Relaxed structures: I41/amd YPO4(100) on R-3m KYS2(0001)

2 cells of YPO4(100) on 6 of KYS2(0001), with [010] along [1-100]; the film is strained by +1.7% and +0.3% in the plane and −0.1% along its normal. The learned potential PET-MAD placed the film on the substrate, for up to three pairs of terminations. DFT then relaxed up to 6 Å on each side of the interface, with the rest of the substrate held and the rest of the film rigid, and the same atoms of each slab alone.

The interface (18 K, 96 O, 24 P, 36 S and 42 Y atoms), relaxed in r2SCAN+rVV10:
216
Lattice="-6.0398 -3.4871 0 6.0398 -10.4613 0 0 0 57.6" pbc="T T F"
K 1.987 -10.478 7.294
K -0.027 -6.991 7.294
K -2.04 -3.504 7.294
S 2.004 -8.141 9.132
S -0.009 -4.654 9.132
S -2.022 -1.166 9.132
S 0.005 -11.619 9.169
S -2.008 -8.132 9.169
S -4.022 -4.645 9.169
Y 4.042 -9.292 10.609
Y 2.029 -5.805 10.609
Y 0.015 -2.318 10.609
Y -0.021 -9.311 10.657
Y -2.035 -5.824 10.657
Y -4.048 -2.337 10.657
S 2.028 -10.451 12.123
S 6.023 -10.469 12.124
S 0.015 -6.964 12.123
S 4.01 -6.982 12.124
S -1.998 -3.477 12.123
S 1.997 -3.495 12.124
K 0 -11.624 14.254
K -2.013 -8.136 14.254
K 2.013 -8.136 14.254
K -4.026 -4.649 14.254
K 0 -4.649 14.254
K -2.013 -1.162 14.254
S 0 -9.299 16.405
S 4.026 -9.299 16.405
S -2.013 -5.812 16.405
S 2.013 -5.812 16.405
S -4.027 -2.325 16.405
S 0 -2.325 16.405
Y 2.013 -10.461 17.89
Y 0 -6.974 17.89
Y 4.027 -6.974 17.89
Y -2.013 -3.487 17.89
Y 2.013 -3.487 17.89
Y 0 0 17.89
S 0 -11.624 19.375
S -2.013 -8.136 19.375
S 2.013 -8.136 19.375
S -4.026 -4.649 19.375
S 0 -4.649 19.375
S -2.013 -1.162 19.375
K 0 -9.299 21.526
K 4.026 -9.299 21.526
K -2.013 -5.812 21.526
K 2.013 -5.812 21.526
K -4.027 -2.325 21.526
K 0 -2.325 21.526
S 2.005 -10.471 23.671
S -0.038 -6.976 23.706
S 4.019 -6.965 23.678
S -6.028 -3.501 23.681
S -2.035 -3.518 23.712
S 2.012 -3.486 23.715
Y 2.017 -8.124 25.14
Y -0.026 -11.65 25.154
Y -2.06 -8.152 25.214
Y -4.054 -4.673 25.229
Y 0.004 -4.648 25.21
Y -1.998 -1.167 25.155
S -0.009 -9.333 26.608
S 1.991 -12.764 26.661
S 4.023 -9.301 26.655
S 1.992 -5.838 26.68
S -0.016 -2.325 26.653
S -2.017 -5.828 26.766
K 1.986 -10.398 28.417
K 0.035 -7.171 28.542
K -2.047 -3.383 28.547
O -0.779 -9.207 30.722
O 1.935 -7.107 30.719
O -3.807 -3.981 30.726
O -1.071 -1.87 30.736
O 0.166 -13.323 31.845
O 2.224 -12.104 31.816
O 1.95 -9.448 31.8
P -1.314 -8.347 31.846
O 4.003 -8.223 31.84
O -2.851 -8.096 31.842
P 2.465 -7.974 31.839
O -0.792 -6.876 31.814
O -1.069 -4.207 31.818
P -4.336 -3.114 31.846
Y 0.132 -10.918 31.946
Y 4.04 -10.632 31.949
Y -2.879 -5.686 31.927
Y 1.019 -5.396 31.945
O 0.991 -2.992 31.857
P -0.544 -2.739 31.858
O -0.862 -9.13 33.127
O 2.008 -7.198 33.122
O -3.88 -3.896 33.126
O -1.005 -1.96 33.137
O 0.454 -11.454 34.133
O 3.7 -10.102 34.134
O -2.563 -6.224 34.13
O 0.681 -4.873 34.134
P 0.944 -12.303 35.333
Y -0.573 -9.677 35.337
P 3.209 -9.256 35.334
O 1.682 -9.036 35.336
O -2.652 -8.504 35.333
O 3.784 -7.824 35.337
O -0.548 -7.293 35.335
P -2.076 -7.071 35.33
Y 1.705 -6.652 35.334
Y -3.591 -4.447 35.332
P 0.19 -4.026 35.334
O -1.337 -3.806 35.336
O -5.671 -3.273 35.334
O 0.766 -2.595 35.338
O -3.568 -2.061 35.335
Y -1.314 -1.421 35.34
O 0.469 -11.471 36.538
O 3.684 -10.09 36.539
O -2.551 -6.24 36.538
O 0.664 -4.859 36.539
O -0.844 -9.217 37.565
O 1.977 -7.114 37.565
O -3.864 -3.987 37.565
O -1.043 -1.883 37.565
O 0.171 -13.384 38.764
O 2.271 -12.179 38.766
Y 0.188 -10.998 38.765
Y 3.965 -10.564 38.765
O 1.882 -9.384 38.767
P -1.324 -8.377 38.765
O -2.849 -8.154 38.764
O 3.982 -8.175 38.764
P 2.457 -7.953 38.765
O -0.749 -6.948 38.766
Y -2.832 -5.767 38.765
Y 0.945 -5.333 38.765
O -1.138 -4.153 38.767
P -4.344 -3.147 38.765
O 0.962 -2.945 38.764
P -0.563 -2.723 38.765
O -0.846 -9.218 39.966
O 1.979 -7.112 39.965
O -3.866 -3.988 39.966
O -1.041 -1.881 39.965
O 0.467 -11.472 40.991
O 3.686 -10.089 40.992
O -2.553 -6.242 40.991
O 0.666 -4.859 40.992
P 0.947 -12.312 42.192
Y -0.564 -9.692 42.192
P 3.206 -9.249 42.192
O 1.681 -9.026 42.191
O -2.648 -8.512 42.193
O 3.781 -7.82 42.193
O -0.548 -7.303 42.191
P -2.073 -7.082 42.192
Y 1.698 -6.639 42.192
Y -3.584 -4.461 42.192
P 0.186 -4.019 42.192
O -1.339 -3.795 42.191
O -5.668 -3.281 42.193
O 0.761 -2.589 42.193
O -3.568 -2.073 42.191
Y -1.322 -1.408 42.192
O 0.469 -11.471 43.392
O 3.684 -10.09 43.393
O -2.551 -6.24 43.392
O 0.664 -4.859 43.393
O -0.844 -9.217 44.418
O 1.977 -7.114 44.418
O -3.864 -3.987 44.418
O -1.043 -1.883 44.418
O 0.173 -13.398 45.621
O 2.274 -12.188 45.623
Y 0.197 -11.014 45.626
Y 3.955 -10.549 45.626
O 1.877 -9.375 45.622
P -1.321 -8.387 45.625
O -2.847 -8.167 45.621
O 3.979 -8.165 45.622
P 2.453 -7.945 45.624
O -0.746 -6.957 45.623
Y -2.823 -5.783 45.626
Y 0.935 -5.318 45.626
O -1.143 -4.144 45.622
P -4.341 -3.156 45.625
O 0.959 -2.934 45.622
P -0.567 -2.714 45.624
O -0.833 -9.235 46.823
O 1.963 -7.096 46.821
O -3.853 -4.004 46.823
O -1.057 -1.865 46.821
O 0.504 -11.553 47.833
O 3.646 -10.014 47.834
O -2.516 -6.323 47.833
O 0.626 -4.784 47.834
Y -0.515 -9.784 49.001
Y 1.646 -6.553 49.002
Y -3.535 -4.553 49.001
Y -1.374 -1.323 49.002
P 0.957 -12.336 49.118
P 3.191 -9.231 49.118
O 1.656 -8.962 49.126
O -2.597 -8.569 49.129
O 3.726 -7.768 49.13
O -0.528 -7.374 49.129
P -2.063 -7.105 49.118
P 0.171 -4.001 49.118
O -1.364 -3.732 49.126
O -5.617 -3.338 49.129
O 0.706 -2.538 49.13
O -3.547 -2.143 49.129
O 0.45 -11.455 50.236
O 3.697 -10.112 50.236
O -2.57 -6.224 50.236
O 0.677 -4.881 50.236

The strained slab of I41/amd YPO4(100) alone (96 O, 24 P and 24 Y atoms), relaxed in r2SCAN+rVV10:
144
Lattice="-6.0398 -3.4871 0 6.0398 -10.4613 0 0 0 33.6" pbc="T T F"
O -0.843 -9.25 7.045
O 1.943 -7.1 7.045
O -3.863 -4.019 7.045
O -1.077 -1.87 7.045
O 0.132 -13.328 8.147
O 2.202 -12.133 8.147
O 1.919 -9.448 8.148
O 3.988 -8.253 8.147
O -2.888 -8.097 8.147
O -0.818 -6.903 8.147
O -1.101 -4.217 8.148
O 0.968 -3.022 8.147
P -1.352 -8.368 8.163
P 2.453 -7.982 8.163
P -4.372 -3.137 8.163
P -0.567 -2.752 8.163
Y 0.122 -10.921 8.274
Y 3.998 -10.66 8.274
Y -2.898 -5.69 8.274
Y 0.978 -5.429 8.274
O -0.902 -9.148 9.448
O 2.003 -7.202 9.448
O -3.922 -3.917 9.448
O -1.016 -1.971 9.448
O 0.438 -11.463 10.456
O 3.685 -10.115 10.456
O -2.582 -6.233 10.456
O 0.665 -4.884 10.456
O 0.353 -13.743 11.657
P 0.929 -12.312 11.655
Y -0.589 -9.685 11.657
P 3.194 -9.267 11.655
O 1.667 -9.046 11.654
O -2.667 -8.512 11.657
O 3.77 -7.835 11.657
O -0.564 -7.301 11.654
P -2.091 -7.081 11.655
Y 1.692 -6.662 11.657
Y -3.609 -4.455 11.657
P 0.174 -4.036 11.655
O -1.353 -3.815 11.654
O 0.75 -2.605 11.657
O -3.584 -2.071 11.654
Y -1.327 -1.431 11.657
O 0.454 -11.479 12.86
O 3.67 -10.098 12.861
O -2.566 -6.248 12.86
O 0.65 -4.868 12.861
O -0.859 -9.226 13.887
O 1.962 -7.122 13.886
O -3.879 -3.995 13.887
O -1.057 -1.891 13.886
O 0.156 -13.393 15.086
O 2.257 -12.187 15.088
Y 0.173 -11.006 15.087
Y 3.951 -10.572 15.087
O 1.868 -9.392 15.088
P -1.339 -8.385 15.087
O -2.864 -8.162 15.086
O 3.967 -8.183 15.086
P 2.442 -7.961 15.087
O -0.763 -6.956 15.088
Y -2.847 -5.775 15.087
Y 0.931 -5.341 15.087
O -1.152 -4.161 15.088
P -4.359 -3.155 15.087
O 0.948 -2.953 15.086
P -0.578 -2.731 15.087
O -0.86 -9.226 16.288
O 1.964 -7.12 16.287
O -3.88 -3.996 16.288
O -1.056 -1.889 16.287
O 0.453 -11.481 17.313
O 3.671 -10.097 17.314
O -2.567 -6.25 17.313
O 0.651 -4.867 17.314
P 0.932 -12.32 18.514
Y -0.579 -9.7 18.514
P 3.191 -9.257 18.514
O 1.666 -9.034 18.513
O -2.662 -8.52 18.515
O 3.767 -7.828 18.515
O -0.562 -7.312 18.513
P -2.087 -7.09 18.514
Y 1.683 -6.647 18.514
Y -3.599 -4.469 18.514
P 0.171 -4.027 18.514
O -1.354 -3.803 18.513
O -5.682 -3.289 18.515
O 0.747 -2.597 18.515
O -3.582 -2.081 18.513
Y -1.337 -1.417 18.514
O 0.454 -11.479 19.714
O 3.67 -10.098 19.715
O -2.566 -6.248 19.714
O 0.65 -4.868 19.715
O -0.859 -9.226 20.74
O 1.962 -7.122 20.74
O -3.879 -3.995 20.74
O -1.057 -1.891 20.74
O 0.158 -13.406 21.943
O 2.259 -12.196 21.944
Y 0.183 -11.022 21.948
Y 3.941 -10.557 21.948
O 1.862 -9.383 21.944
P -1.336 -8.395 21.947
O -2.862 -8.175 21.943
O 3.964 -8.173 21.943
P 2.438 -7.953 21.946
O -0.76 -6.965 21.944
Y -2.837 -5.791 21.948
Y 0.921 -5.326 21.948
O -1.157 -4.152 21.944
P -4.356 -3.164 21.947
O 0.944 -2.942 21.943
P -0.582 -2.722 21.946
O -0.847 -9.243 23.145
O 1.948 -7.104 23.143
O -3.867 -4.012 23.145
O -1.072 -1.874 23.143
O 0.49 -11.562 24.155
O 3.632 -10.023 24.156
O -2.53 -6.331 24.155
O 0.612 -4.792 24.156
Y -0.53 -9.792 25.322
Y 1.632 -6.562 25.324
Y -3.55 -4.561 25.322
Y -1.388 -1.331 25.324
P 0.943 -12.344 25.44
P 3.176 -9.239 25.439
O 1.641 -8.97 25.448
P -2.077 -7.113 25.44
P 0.156 -4.009 25.439
O -1.379 -3.74 25.448
O -2.611 -8.577 25.451
O 3.712 -7.776 25.452
O -0.542 -7.382 25.451
O -5.631 -3.347 25.451
O 0.692 -2.546 25.452
O -3.562 -2.151 25.451
O 0.436 -11.463 26.558
O 3.683 -10.12 26.558
O -2.584 -6.232 26.558
O 0.663 -4.889 26.558
